Relaxed structures from a DFT study of Ga on Al's site at the intrinsic stacking fault on (111) in Al (Fm-3m)

They can include metastable forms, forms that only their symmetry keeps from distorting, and reference structures, such as a clean host or a free molecule. Many lattices were held, and may come from another functional. Learned potentials proposed many of the starting structures, and made any amorphous part.

A periodic cell with the fault and a point defect at one site (131 Al and 1 Ga atoms), relaxed in r2SCAN:
132
Lattice="8.4618 -4.8854 0 0 9.7708 0 0 0 25.3872" pbc="T T T"
Al 5.641 -3.257 2.28
Al 1.41 -0.814 2.279
Al 4.231 -0.814 2.28
Al 7.051 -0.814 2.28
Al 0 1.629 2.279
Al 2.821 1.629 2.279
Al 5.641 1.628 2.28
Al 1.41 4.071 2.28
Al 4.231 4.071 2.28
Al 7.051 4.071 2.28
Al 0 6.514 2.28
Al 2.821 6.514 2.28
Al 7.051 -4.071 4.583
Al 2.82 -1.629 4.583
Al 5.64 -1.628 4.583
Al 1.41 0.814 4.582
Al 4.231 0.815 4.583
Al 7.051 0.814 4.584
Al -0.001 3.257 4.583
Al 2.821 3.257 4.583
Al 5.642 3.258 4.583
Al 1.41 5.698 4.583
Al 4.231 5.7 4.584
Al 0 8.142 4.583
Al 4.229 -2.442 6.894
Al 7.049 -2.441 6.891
Al 0 0 6.889
Al 2.82 0 6.889
Al 5.64 0.001 6.894
Al 1.41 2.442 6.889
Al 4.234 2.444 6.891
Al 7.053 2.444 6.894
Al 0 4.884 6.894
Al 2.821 4.884 6.894
Al 5.643 4.886 6.894
Al 1.41 7.325 6.891
Al 5.638 -3.254 9.193
Al 8.456 -3.253 9.182
Al 4.226 -0.811 9.195
Al 7.047 -0.813 9.193
Al 2.827 1.632 9.182
Al 5.644 1.632 9.193
Al 1.41 4.066 9.195
Al 4.235 4.072 9.193
Al 7.056 4.074 9.195
Al 0.001 6.51 9.193
Al 2.819 6.51 9.193
Al 1.41 8.95 9.182
Al 5.639 -1.627 11.508
Al 8.455 -1.623 11.507
Ga 1.41 0.814 11.486
Al 4.239 0.817 11.507
Al 7.051 0.814 11.507
Al 8.46 3.249 11.507
Al 2.827 3.262 11.507
Al 5.643 3.258 11.508
Al 1.41 5.697 11.508
Al 4.231 5.7 11.507
Al 7.044 5.702 11.507
Al 2.822 8.134 11.507
Al 5.639 -3.254 13.835
Al 8.46 -3.256 13.837
Al 4.225 -0.811 13.831
Al 7.048 -0.813 13.835
Al 2.822 1.63 13.837
Al 5.644 1.631 13.835
Al 1.41 4.064 13.831
Al 4.235 4.072 13.835
Al 7.058 4.075 13.831
Al 0.001 6.51 13.835
Al 2.819 6.51 13.835
Al 1.41 8.954 13.837
Al 7.051 -4.071 16.148
Al 2.821 -1.629 16.148
Al 5.64 -1.628 16.147
Al 1.41 0.814 16.143
Al 4.231 0.815 16.148
Al 7.051 0.814 16.147
Al -0.001 3.257 16.148
Al 2.821 3.257 16.148
Al 5.643 3.258 16.147
Al 1.41 5.698 16.147
Al 4.231 5.7 16.147
Al 0 8.142 16.148
Al 4.231 -2.443 18.446
Al 7.051 -2.442 18.446
Al 0.001 0.001 18.446
Al 2.82 0.001 18.446
Al 5.641 0 18.446
Al 1.41 2.442 18.446
Al 4.231 2.443 18.446
Al 7.052 2.443 18.446
Al 0 4.885 18.446
Al 2.821 4.885 18.446
Al 5.641 4.886 18.446
Al 1.41 7.328 18.446
Al 5.641 -3.257 20.754
Al 1.41 -0.814 20.754
Al 4.231 -0.814 20.754
Al 7.051 -0.814 20.754
Al 0 1.628 20.754
Al 2.821 1.628 20.754
Al 5.642 1.628 20.754
Al 1.41 4.071 20.754
Al 4.231 4.072 20.754
Al 7.051 4.071 20.754
Al 0 6.514 20.754
Al 2.821 6.514 20.754
Al 7.051 -4.071 23.057
Al 2.821 -1.628 23.057
Al 5.641 -1.628 23.058
Al 1.41 0.814 23.057
Al 4.231 0.814 23.057
Al 7.051 0.814 23.058
Al 0 3.257 23.057
Al 2.821 3.257 23.057
Al 5.642 3.257 23.058
Al 1.41 5.699 23.058
Al 4.231 5.7 23.058
Al 0 8.142 23.057
Al 4.231 -2.443 25.362
Al 7.051 -2.443 25.362
Al 0 0 25.362
Al 2.821 0 25.362
Al 5.641 0 25.362
Al 1.41 2.443 25.362
Al 4.231 2.443 25.362
Al 7.052 2.443 25.362
Al 0 4.885 25.362
Al 2.821 4.885 25.362
Al 5.641 4.885 25.362
Al 1.41 7.328 25.362

A periodic cell with the fault and a point defect at one site (131 Al and 1 Ga atoms), relaxed in r2SCAN:
132
Lattice="8.4618 -4.8854 0 0 9.7708 0 0 0 25.3872" pbc="T T T"
Al 5.641 -3.257 2.28
Al 1.41 -0.815 2.279
Al 4.231 -0.815 2.279
Al 7.05 -0.814 2.279
Al 0 1.629 2.279
Al 2.821 1.628 2.278
Al 5.642 1.629 2.279
Al 1.41 4.071 2.279
Al 4.231 4.071 2.279
Al 7.053 4.072 2.279
Al 0 6.514 2.28
Al 2.821 6.513 2.279
Al 7.053 -4.071 4.585
Al 5.64 -1.628 4.585
Al 8.459 -1.627 4.582
Al 1.411 0.815 4.58
Al 4.23 0.815 4.58
Al 7.05 0.815 4.585
Al 2.821 3.256 4.58
Al 5.644 3.258 4.582
Al 1.41 5.698 4.585
Al 4.231 5.698 4.585
Al 0.001 8.143 4.585
Al 2.821 8.14 4.582
Al 7.049 -2.44 6.894
Al 0.004 0.002 6.895
Al 2.821 -0.006 6.882
Al 5.637 0.002 6.895
Al 8.458 0.001 6.894
Al 1.405 2.446 6.882
Al 4.236 2.446 6.882
Al 7.054 2.445 6.894
Al 2.821 4.881 6.895
Al 5.645 4.886 6.894
Al 1.411 7.325 6.894
Al 4.23 7.325 6.894
Al 5.641 -3.257 9.194
Al 8.454 -3.257 9.194
Al 4.235 -0.821 9.194
Al 7.051 -0.814 9.195
Ga 2.821 1.628 9.177
Al 5.649 1.629 9.194
Al 1.406 4.078 9.194
Al 4.235 4.078 9.194
Al 7.052 4.071 9.195
Al 0 6.514 9.194
Al 2.821 6.513 9.195
Al 1.406 8.95 9.194
Al 2.821 -1.622 11.507
Al 5.644 -1.629 11.509
Al 1.409 0.813 11.514
Al 4.233 0.813 11.514
Al 7.054 0.812 11.509
Al 0.005 3.254 11.507
Al 2.821 3.259 11.514
Al 5.636 3.254 11.507
Al 8.459 3.256 11.509
Al 1.411 5.703 11.509
Al 4.23 5.703 11.509
Al 7.049 5.697 11.509
Al 5.641 -3.257 13.833
Al 1.41 -0.815 13.836
Al 4.231 -0.815 13.836
Al 7.053 -0.815 13.834
Al -0.001 1.628 13.836
Al 2.821 1.628 13.831
Al 5.642 1.628 13.836
Al 1.41 4.072 13.836
Al 4.231 4.072 13.836
Al 7.05 4.07 13.834
Al 0 6.514 13.833
Al 2.821 6.516 13.834
Al 7.052 -4.071 16.146
Al 2.821 -1.629 16.147
Al 5.641 -1.628 16.146
Al 1.411 0.815 16.148
Al 4.23 0.815 16.148
Al 7.051 0.814 16.146
Al 0 3.257 16.147
Al 2.821 3.256 16.148
Al 5.642 3.257 16.147
Al 1.41 5.7 16.146
Al 4.231 5.7 16.146
Al 0 8.142 16.146
Al 4.231 -2.443 18.445
Al 7.051 -2.443 18.445
Al 0 0 18.445
Al 2.821 0 18.446
Al 5.641 0 18.445
Al 1.41 2.443 18.446
Al 4.231 2.443 18.446
Al 7.052 2.443 18.445
Al 0 4.886 18.445
Al 2.821 4.886 18.445
Al 5.641 4.886 18.445
Al 1.41 7.328 18.445
Al 5.641 -3.257 20.754
Al 1.41 -0.814 20.753
Al 4.231 -0.814 20.753
Al 7.051 -0.814 20.753
Al 0 1.628 20.753
Al 2.821 1.628 20.753
Al 5.641 1.628 20.753
Al 1.41 4.072 20.753
Al 4.231 4.072 20.753
Al 7.052 4.071 20.753
Al 0 6.514 20.754
Al 2.821 6.513 20.753
Al 7.051 -4.071 23.057
Al 2.821 -1.629 23.056
Al 5.641 -1.628 23.057
Al 1.41 0.814 23.056
Al 4.231 0.814 23.056
Al 7.052 0.814 23.057
Al 0 3.257 23.056
Al 2.821 3.257 23.056
Al 5.641 3.257 23.056
Al 1.41 5.7 23.057
Al 4.231 5.7 23.057
Al 0 8.142 23.057
Al 4.231 -2.443 25.361
Al 7.052 -2.443 25.361
Al 0 0 25.361
Al 2.821 0 25.361
Al 5.641 0 25.361
Al 1.41 2.443 25.361
Al 4.231 2.443 25.361
Al 7.051 2.443 25.361
Al 0 4.885 25.361
Al 2.821 4.886 25.361
Al 5.641 4.885 25.361
Al 1.41 7.328 25.361

A periodic cell with the fault and a point defect at one site (131 Al and 1 Ga atoms), relaxed in r2SCAN:
132
Lattice="8.4618 -4.8854 0 0 9.7708 0 0 0 25.3872" pbc="T T T"
Al 5.64 -3.256 2.28
Al 1.409 -0.814 2.278
Al 4.23 -0.814 2.28
Al 7.052 -0.816 2.28
Al 0 1.627 2.278
Al 2.822 1.629 2.28
Al 5.642 1.629 2.28
Al 1.41 4.07 2.28
Al 4.232 4.072 2.28
Al 7.052 4.072 2.278
Al 0 6.512 2.28
Al 2.82 6.515 2.28
Al 7.048 -4.069 4.577
Al 2.817 -1.626 4.585
Al 5.638 -1.628 4.584
Al 1.414 0.817 4.577
Al 4.233 0.816 4.584
Al 7.052 0.812 4.584
Al 0 3.253 4.585
Al 2.823 3.257 4.584
Al 5.645 3.259 4.585
Al 1.409 5.697 4.584
Al 4.229 5.702 4.584
Al 0 8.138 4.577
Al 4.231 -2.443 6.894
Al 7.047 -2.435 6.894
Ga 0 0 6.897
Al 2.829 0 6.894
Al 5.641 0 6.893
Al 4.231 2.443 6.894
Al 7.047 2.435 6.894
Al 1.415 2.45 6.894
Al 0 4.885 6.894
Al 2.821 4.885 6.893
Al 5.633 4.885 6.894
Al 1.415 7.321 6.894
Al 5.645 -3.259 9.193
Al 1.415 -0.817 9.203
Al 4.233 -0.816 9.194
Al 7.052 -0.811 9.194
Al 0 1.634 9.203
Al 2.817 1.626 9.193
Al 5.638 1.627 9.194
Al 1.41 4.074 9.194
Al 4.229 4.069 9.194
Al 7.047 4.068 9.203
Al 0 6.518 9.193
Al 2.824 6.513 9.194
Al 7.052 -4.071 11.511
Al 2.823 -1.63 11.508
Al 5.642 -1.629 11.506
Al 1.41 0.814 11.511
Al 4.23 0.814 11.506
Al 7.052 0.815 11.506
Al 0 3.259 11.508
Al 2.82 3.256 11.506
Al 5.639 3.256 11.508
Al 1.41 5.701 11.506
Al 4.232 5.699 11.506
Al 0 8.143 11.511
Al 5.641 -3.257 13.832
Al 1.411 -0.814 13.834
Al 4.231 -0.814 13.832
Al 7.051 -0.814 13.832
Al 0 1.629 13.834
Al 2.821 1.629 13.832
Al 5.641 1.628 13.832
Al 1.41 4.071 13.832
Al 4.231 4.071 13.832
Al 7.051 4.071 13.834
Al 0 6.513 13.832
Al 2.821 6.514 13.832
Al 7.051 -4.071 16.146
Al 2.821 -1.629 16.145
Al 5.641 -1.628 16.145
Al 1.411 0.814 16.146
Al 4.231 0.814 16.145
Al 7.051 0.814 16.145
Al 0 3.257 16.145
Al 2.82 3.257 16.145
Al 5.641 3.257 16.145
Al 1.411 5.7 16.145
Al 4.231 5.699 16.145
Al 0 8.142 16.146
Al 4.231 -2.443 18.445
Al 7.052 -2.443 18.444
Al 0 0 18.444
Al 2.821 0 18.444
Al 5.641 0 18.445
Al 1.41 2.443 18.444
Al 4.231 2.443 18.445
Al 7.051 2.443 18.444
Al 0 4.885 18.445
Al 2.821 4.885 18.445
Al 5.641 4.885 18.444
Al 1.411 7.328 18.444
Al 5.641 -3.257 20.752
Al 1.41 -0.814 20.752
Al 4.231 -0.814 20.753
Al 7.052 -0.814 20.753
Al 0 1.629 20.752
Al 2.821 1.629 20.752
Al 5.641 1.628 20.753
Al 1.41 4.071 20.753
Al 4.231 4.071 20.753
Al 7.051 4.071 20.752
Al 0 6.514 20.752
Al 2.821 6.514 20.753
Al 7.051 -4.071 23.056
Al 2.821 -1.629 23.056
Al 5.641 -1.628 23.056
Al 1.411 0.814 23.056
Al 4.231 0.814 23.056
Al 7.051 0.814 23.056
Al 0 3.257 23.056
Al 2.82 3.257 23.056
Al 5.641 3.257 23.056
Al 1.41 5.7 23.056
Al 4.231 5.699 23.056
Al 0 8.142 23.056
Al 4.23 -2.442 25.361
Al 7.051 -2.443 25.362
Al 0 0 25.361
Al 2.821 0 25.362
Al 5.641 0 25.362
Al 1.41 2.443 25.362
Al 4.232 2.443 25.361
Al 7.052 2.443 25.362
Al 0 4.884 25.361
Al 2.821 4.885 25.362
Al 5.641 4.886 25.362
Al 1.41 7.328 25.362

A periodic cell with the fault and a point defect at one site (131 Al and 1 Ga atoms), relaxed in r2SCAN:
132
Lattice="8.4618 -4.8854 0 0 9.7708 0 0 0 25.3872" pbc="T T T"
Al 5.641 -3.257 2.281
Al 8.453 -3.257 2.28
Al 4.235 -0.822 2.28
Al 7.051 -0.814 2.281
Ga 2.821 1.628 2.28
Al 5.65 1.628 2.28
Al 1.406 4.079 2.28
Al 4.235 4.079 2.28
Al 7.052 4.071 2.281
Al 0 6.514 2.281
Al 2.821 6.514 2.281
Al 1.406 8.949 2.28
Al 2.821 -1.624 4.584
Al 5.644 -1.629 4.585
Al 1.407 0.812 4.593
Al 4.235 0.812 4.593
Al 7.053 0.812 4.585
Al 0.004 3.255 4.584
Al 2.821 3.261 4.593
Al 5.638 3.255 4.584
Al 8.459 3.256 4.585
Al 1.411 5.702 4.585
Al 4.23 5.702 4.585
Al 7.05 5.698 4.585
Al 4.231 -2.442 6.894
Al 7.052 -2.443 6.894
Al 2.821 0.001 6.897
Al 5.643 -0.001 6.895
Al 1.411 2.442 6.897
Al 4.23 2.442 6.897
Al 7.051 2.442 6.894
Al 0.001 4.885 6.894
Al 2.821 4.887 6.895
Al 5.64 4.885 6.894
Al 8.46 4.885 6.895
Al 1.41 7.329 6.894
Al 5.641 -3.257 9.194
Al 1.41 -0.814 9.195
Al 4.231 -0.814 9.195
Al 7.052 -0.815 9.195
Al 0 1.629 9.195
Al 2.821 1.628 9.196
Al 5.641 1.629 9.195
Al 1.41 4.071 9.195
Al 4.231 4.071 9.195
Al 7.051 4.071 9.195
Al 0 6.514 9.194
Al 2.821 6.515 9.195
Al 7.051 -4.071 11.508
Al 2.821 -1.629 11.507
Al 5.641 -1.629 11.508
Al 1.41 0.814 11.508
Al 4.231 0.814 11.508
Al 7.052 0.814 11.508
Al 0 3.257 11.507
Al 2.821 3.257 11.508
Al 5.641 3.257 11.507
Al 1.41 5.7 11.508
Al 4.231 5.7 11.508
Al 0 8.142 11.508
Al 5.641 -3.257 13.832
Al 1.41 -0.814 13.832
Al 4.231 -0.814 13.832
Al 7.051 -0.814 13.832
Al 0 1.628 13.832
Al 2.821 1.628 13.831
Al 5.641 1.628 13.832
Al 1.41 4.071 13.832
Al 4.231 4.071 13.832
Al 7.052 4.071 13.832
Al 0 6.514 13.832
Al 2.821 6.514 13.832
Al 7.051 -4.071 16.145
Al 2.821 -1.628 16.144
Al 5.641 -1.629 16.145
Al 1.41 0.814 16.144
Al 4.231 0.814 16.144
Al 7.052 0.814 16.145
Al 0 3.257 16.144
Al 2.821 3.257 16.144
Al 5.641 3.257 16.144
Al 1.41 5.7 16.145
Al 4.231 5.7 16.145
Al 0 8.142 16.145
Al 4.231 -2.443 18.444
Al 7.052 -2.443 18.444
Al 0 0 18.444
Al 2.821 0 18.443
Al 5.641 0 18.444
Al 1.41 2.443 18.443
Al 4.231 2.443 18.443
Al 7.051 2.442 18.444
Al 0 4.886 18.444
Al 2.821 4.886 18.444
Al 5.641 4.886 18.444
Al 1.41 7.328 18.444
Al 5.641 -3.257 20.753
Al 1.41 -0.814 20.752
Al 4.231 -0.814 20.752
Al 7.051 -0.814 20.752
Al 0 1.628 20.752
Al 2.821 1.628 20.751
Al 5.641 1.628 20.752
Al 1.41 4.071 20.752
Al 4.231 4.071 20.752
Al 7.052 4.072 20.752
Al 0 6.514 20.753
Al 2.821 6.513 20.752
Al 7.053 -4.071 23.057
Al 5.64 -1.628 23.057
Al 8.46 -1.628 23.056
Al 1.411 0.815 23.054
Al 4.23 0.815 23.054
Al 7.05 0.814 23.057
Al 2.821 3.256 23.054
Al 5.643 3.258 23.056
Al 1.411 5.698 23.057
Al 4.231 5.698 23.057
Al 0.001 8.143 23.057
Al 2.821 8.141 23.056
Al 7.049 -2.441 25.362
Al 0.003 0.002 25.363
Al 2.821 -0.005 25.353
Al 5.638 0.002 25.363
Al 8.459 0.001 25.362
Al 1.406 2.445 25.353
Al 4.235 2.445 25.353
Al 7.053 2.445 25.362
Al 2.821 4.881 25.363
Al 5.644 4.886 25.362
Al 1.411 7.325 25.362
Al 4.23 7.325 25.362

A periodic cell with the fault and a point defect at one site (131 Al and 1 Ga atoms), relaxed in r2SCAN:
132
Lattice="8.4618 -4.8854 0 0 9.7708 0 0 0 25.3872" pbc="T T T"
Al 5.645 -3.259 2.281
Al 1.414 -0.816 2.289
Al 4.233 -0.816 2.282
Al 7.052 -0.812 2.282
Al 0 1.633 2.289
Al 2.817 1.626 2.281
Al 5.639 1.628 2.282
Al 1.41 4.074 2.282
Al 4.229 4.069 2.282
Al 7.048 4.069 2.289
Al 0 6.518 2.281
Al 2.823 6.513 2.282
Al 7.052 -4.072 4.588
Al 2.822 -1.629 4.586
Al 5.642 -1.629 4.585
Al 1.409 0.814 4.588
Al 4.23 0.814 4.585
Al 7.052 0.815 4.585
Al 0 3.259 4.586
Al 2.82 3.256 4.585
Al 5.64 3.256 4.586
Al 1.41 5.701 4.585
Al 4.232 5.699 4.585
Al 0 8.143 4.588
Al 4.232 -2.443 6.895
Al 7.051 -2.443 6.895
Al 0 0 6.896
Al 2.821 0 6.895
Al 5.641 0 6.894
Al 1.41 2.443 6.895
Al 4.23 2.442 6.895
Al 7.052 2.443 6.895
Al 0 4.886 6.895
Al 2.821 4.885 6.894
Al 5.641 4.885 6.895
Al 1.41 7.328 6.895
Al 5.641 -3.257 9.194
Al 1.41 -0.814 9.194
Al 4.231 -0.814 9.194
Al 7.051 -0.814 9.194
Al 0 1.629 9.194
Al 2.821 1.629 9.194
Al 5.641 1.628 9.194
Al 1.41 4.071 9.194
Al 4.231 4.071 9.194
Al 7.051 4.071 9.194
Al 0 6.514 9.194
Al 2.821 6.514 9.194
Al 7.051 -4.071 11.507
Al 2.821 -1.629 11.507
Al 5.641 -1.629 11.507
Al 1.41 0.814 11.507
Al 4.231 0.815 11.507
Al 7.052 0.814 11.507
Al 0 3.257 11.507
Al 2.821 3.257 11.507
Al 5.641 3.257 11.507
Al 1.41 5.699 11.507
Al 4.231 5.7 11.507
Al 0 8.142 11.507
Al 5.641 -3.257 13.831
Al 1.41 -0.814 13.831
Al 4.231 -0.815 13.831
Al 7.052 -0.814 13.831
Al 0 1.629 13.831
Al 2.821 1.629 13.831
Al 5.641 1.629 13.831
Al 1.41 4.071 13.831
Al 4.231 4.071 13.831
Al 7.051 4.071 13.831
Al 0 6.514 13.831
Al 2.821 6.514 13.831
Al 7.051 -4.071 16.144
Al 2.821 -1.629 16.144
Al 5.641 -1.628 16.144
Al 1.41 0.814 16.144
Al 4.231 0.814 16.144
Al 7.051 0.814 16.144
Al 0 3.257 16.144
Al 2.821 3.257 16.144
Al 5.641 3.257 16.144
Al 1.41 5.7 16.144
Al 4.231 5.7 16.144
Al 0 8.142 16.144
Al 4.23 -2.442 18.443
Al 7.052 -2.443 18.443
Al 0 0 18.442
Al 2.821 0 18.443
Al 5.641 0 18.444
Al 1.41 2.443 18.443
Al 4.232 2.443 18.443
Al 7.051 2.443 18.443
Al 0 4.885 18.443
Al 2.821 4.885 18.444
Al 5.641 4.885 18.443
Al 1.41 7.328 18.443
Al 1.409 -0.814 20.75
Al 0 1.627 20.75
Al 7.052 4.072 20.75
Al 5.64 -3.256 20.752
Al 4.23 -0.814 20.753
Al 7.052 -0.815 20.753
Al 2.822 1.629 20.752
Al 5.642 1.629 20.753
Al 1.41 4.07 20.753
Al 4.232 4.072 20.753
Al 0 6.512 20.752
Al 2.82 6.515 20.753
Al 7.048 -4.069 23.049
Al 1.414 0.816 23.049
Al 0 8.138 23.049
Al 2.817 -1.626 23.057
Al 5.639 -1.628 23.056
Al 4.233 0.816 23.056
Al 7.052 0.812 23.056
Al 0 3.253 23.057
Al 2.823 3.258 23.056
Al 5.645 3.259 23.057
Al 1.41 5.697 23.056
Al 4.229 5.702 23.056
Al 4.231 -2.443 25.363
Al 7.047 -2.435 25.363
Ga 0 0 25.363
Al 2.829 0 25.363
Al 5.641 0 25.363
Al 4.231 2.443 25.363
Al 7.047 2.435 25.363
Al 1.415 2.45 25.363
Al 0 4.885 25.363
Al 2.821 4.885 25.363
Al 5.632 4.885 25.363
Al 1.415 7.321 25.363
